Relaxed structures: CuC2N3

Shear strain was applied to CuC2N3 between [001] and [100]. The strain is the decrease of the right angle between them, in hundredths of a radian. Only the atoms relaxed in the strained cells.

CuC2N3 (Cmcm), relaxed in r2SCAN+D3(BJ) (VASP):
{"group": "Cmcm", "cell": {"a": 3.371, "b": 5.793, "c": 15.577}, "sites": [["C", "8f", 0, 0.1911, 0.6765], ["Cu", "4a", 0, 0, 0], ["N", "4c", 0, 0.2909, 0.75], ["N", "8f", 0, 0.1264, 0.6054]]}

CuC2N3 (Cmcm), relaxed in PBEsol+D3 (GPAW):
{"group": "Cmcm", "cell": {"a": 3.291, "b": 5.682, "c": 15.654}, "sites": [["C", "8f", 0, 0.1883, 0.6766], ["Cu", "4a", 0, 0, 0], ["N", "4c", 0, 0.2893, 0.75], ["N", "8f", 0, 0.122, 0.6056]]}

CuC2N3 (Cmcm), relaxed in PBEsol+D3(BJ) (SIESTA):
{"group": "Cmcm", "cell": {"a": 3.254, "b": 5.628, "c": 15.343}, "sites": [["C", "8f", 0, 0.2286, 0.675], ["Cu", "4a", 0, 0, 0], ["N", "4c", 0, 0.3404, 0.75], ["N", "8f", 0, 0.1623, 0.6006]]}

CuC2N3 (Cmcm), +1.2% shear strain between [001] and [100], relaxed in r2SCAN+D3(BJ) (VASP):
{"group": "C2/c", "cell": {"a": 3.372, "b": 5.793, "c": 15.603, "beta": 90.69}, "sites": [["C", "8f", 0.0003, 0.1885, 0.8234], ["Cu", "4a", 0, 0, 0], ["N", "4e", 0, 0.288, 0.75], ["N", "8f", 0.0006, 0.1242, 0.8945]]}

CuC2N3 (Cmcm), +1.2% shear strain between [001] and [100], relaxed in rev-vdW-DF2 (VASP):
{"group": "C2/c", "cell": {"a": 3.447, "b": 5.893, "c": 15.849, "beta": 90.69}, "sites": [["C", "8f", 0, 0.1675, 0.6771], ["Cu", "4a", 0, 0, 0], ["N", "4e", 0, 0.2637, 0.75], ["N", "8f", 0.0001, 0.1058, 0.6066]]}

CuC2N3 (Cmcm), +2.4% shear strain between [001] and [100], relaxed in r2SCAN+D3(BJ) (VASP):
{"group": "C2/c", "cell": {"a": 3.373, "b": 5.793, "c": 15.604, "beta": 91.38}, "sites": [["C", "8f", 0.0005, 0.1884, 0.8234], ["Cu", "4a", 0, 0, 0], ["N", "4e", 0, 0.2879, 0.75], ["N", "8f", 0.0011, 0.1242, 0.8945]]}

CuC2N3 (Cmcm), +2.4% shear strain between [001] and [100], relaxed in rev-vdW-DF2 (VASP):
{"group": "C2/c", "cell": {"a": 3.448, "b": 5.893, "c": 15.85, "beta": 91.38}, "sites": [["C", "8f", 0.0001, 0.1675, 0.6771], ["Cu", "4a", 0, 0, 0], ["N", "4e", 0, 0.2636, 0.75], ["N", "8f", 0.0001, 0.1058, 0.6065]]}

CuC2N3 (Cmcm), +3.6% shear strain between [001] and [100], relaxed in r2SCAN+D3(BJ) (VASP):
{"group": "C2/c", "cell": {"a": 3.373, "b": 5.793, "c": 15.606, "beta": 92.06}, "sites": [["C", "8f", 0.0008, 0.1883, 0.8234], ["Cu", "4a", 0, 0, 0], ["N", "4e", 0, 0.2877, 0.75], ["N", "8f", 0.0018, 0.1241, 0.8945]]}

CuC2N3 (Cmcm), +3.6% shear strain between [001] and [100], relaxed in rev-vdW-DF2 (VASP):
{"group": "C2/c", "cell": {"a": 3.448, "b": 5.893, "c": 15.851, "beta": 92.06}, "sites": [["C", "8f", 0.0001, 0.1673, 0.6771], ["Cu", "4a", 0, 0, 0], ["N", "4e", 0, 0.2635, 0.75], ["N", "8f", 0.0002, 0.1057, 0.6065]]}

CuC2N3 (Cmcm), +3.6% shear strain between [001] and [100], relaxed in PBEsol+D3 (GPAW):
{"group": "C2/c", "cell": {"a": 3.292, "b": 5.681, "c": 15.655, "beta": 92.06}, "sites": [["C", "8f", 0, 0.1881, 0.8234], ["Cu", "4a", 0, 0, 0], ["N", "4e", 0, 0.2891, 0.75], ["N", "8f", 0.0002, 0.122, 0.8944]]}

CuC2N3 (Cmcm), +3.6% shear strain between [001] and [100], relaxed in PBEsol+D3(BJ) (SIESTA):
{"group": "C2/c", "cell": {"a": 3.254, "b": 5.623, "c": 15.359, "beta": 92.06}, "sites": [["C", "8f", 0.0002, 0.2277, 0.8249], ["Cu", "4a", 0, 0, 0], ["N", "4e", 0, 0.3395, 0.75], ["N", "8f", 0.0015, 0.1614, 0.8993]]}
